Crystal record: Sr2MgAlIn2 (Cm)

Sr2MgAlIn2 was modelled from Sr2MgIn3 (Cm; itself a constructed crystal) by replacing 33.3% of the In by Al in an ordered pattern.

How was it computed?
The geometry is from r2SCAN (500 eV cutoff) under symmetry constraints. Values from the hybrid HSE06, PBEsol and the machine-learned potential MACE-MPA-0 follow a separate relaxation.

Computing times, on virtual CPUs of a shared AMD EPYC server
Method | k-points | One run
r2SCAN | 9×9×6 | 2.3 min on 1 CPU
PBEsol | 9×9×6 | 77 s on 1 CPU
r2SCAN+SOC | 9×9×6 | 2.8 min on 8 CPUs
HSE06 | 7×7×5 | 74 s on 4 CPUs
MACE-MPA-0 | n/a | under 1 s on 1 CPU
One run is the wall time to compute the 6-atom cell from scratch, at fixed geometry with those k-points, plus any analysis of its bands, orbitals and charges, which differs between methods.

HSE06 tends to make a metal's bands too wide and its moments too large, so a GGA is often nearer to measurement. The density of states is a broadened average over interpolated bands, and can be 20% or more from the value at the Fermi level itself.

Where are the atoms?
The crystal is monoclinic, Cm (No. 8), with a = 11.737 Å, b = 4.953 Å, c = 8.156 Å, β = 133.0°. Its sites are Mg 2a (0.6223, 0, 0.794); Sr 2a (0.0007, 0, 0.998), 2a (0.9083, 0, 0.403); Al 2a (0.6142, 0, 0.417); In 2a (0.2871, 0, 0.594), 2a (0.3003, 0, 0.002).

What is known of its stability?
At 0 K, r2SCAN finds no imaginary vibration at the zone centre. Its r2SCAN energy of mixing from Sr2MgIn3 and Sr2MgAl3 in the Cm structure is −7 meV/atom.

What does the calculation predict?
Property | Method and value
Formation energy (eV/atom) | r2SCAN gives −0.430, HSE06 gives −0.380, PBEsol gives −0.362, MACE-MPA-0 gives −0.340
Volume per atom (Å³) | r2SCAN gives 28.90, HSE06 gives 29.05, PBEsol gives 27.96, MACE-MPA-0 gives 29.03
Bulk modulus (GPa) | PBEsol gives 39, MACE-MPA-0 gives 32
Density of states within 0.4 eV of E_F (states/eV per atom) | r2SCAN gives 0.39, HSE06 gives 0.36, PBEsol gives 0.45
Shear modulus (GPa) | PBEsol gives 26, MACE-MPA-0 gives 20
Debye temperature from elasticity (K) | PBEsol gives 258, MACE-MPA-0 gives 231

It has no band gap in r2SCAN. It has none in HSE06 either.